Relaxed crystal structures

PuCo2B2 (I4/mmm), relaxed in r2SCAN:
{"group": "I4/mmm", "cell": {"a": 3.514, "c": 9.73}, "sites": [["Pu", "2a", 0, 0, 0], ["Co", "4d", 0, 0.5, 0.25], ["B", "4e", 0, 0, 0.3433]]}

FeCo10B3 (Fm-3m), relaxed in r2SCAN:
{"group": "Fm-3m", "cell": {"a": 10.345}, "sites": [["Fe", "8c", 0.25, 0.25, 0.25], ["Co", "32f", 0.3804, 0.3804, 0.3804], ["Co", "48h", 0, 0.1686, 0.1686], ["B", "24e", 0.2785, 0, 0]]}

FeCo10B3 (Cmc21), relaxed in r2SCAN:
{"group": "Cmc2_1", "cell": {"a": 2.704, "b": 8.243, "c": 24.043}, "sites": [["Co", "4a", 0, 0.1371, 0.0176], ["Co", "4a", 0, 0.4317, 0.0731], ["Co", "4a", 0, 0.1443, 0.1212], ["Fe", "4a", 0, 0.8592, 0.1625], ["Co", "4a", 0, 0.5754, 0.2021], ["Co", "4a", 0, 0.2878, 0.2543], ["Co", "4a", 0, 0.5771, 0.3047], ["Co", "4a", 0, 0.8598, 0.343], ["Co", "4a", 0, 0.1458, 0.3835], ["Co", "4a", 0, 0.4309, 0.4295], ["Co", "4a", 0, 0.133, 0.4863], ["B", "4a", 0, 0.7432, 0.0681], ["B", "4a", 0, 0.9723, 0.2536], ["B", "4a", 0, 0.7435, 0.4366]]}

Co6Sn2B (Fm-3m), relaxed in r2SCAN:
{"group": "Fm-3m", "cell": {"a": 7.524}, "sites": [["Co", "24e", 0.2601, 0, 0], ["Sn", "8c", 0.25, 0.25, 0.25], ["B", "4a", 0, 0, 0]]}
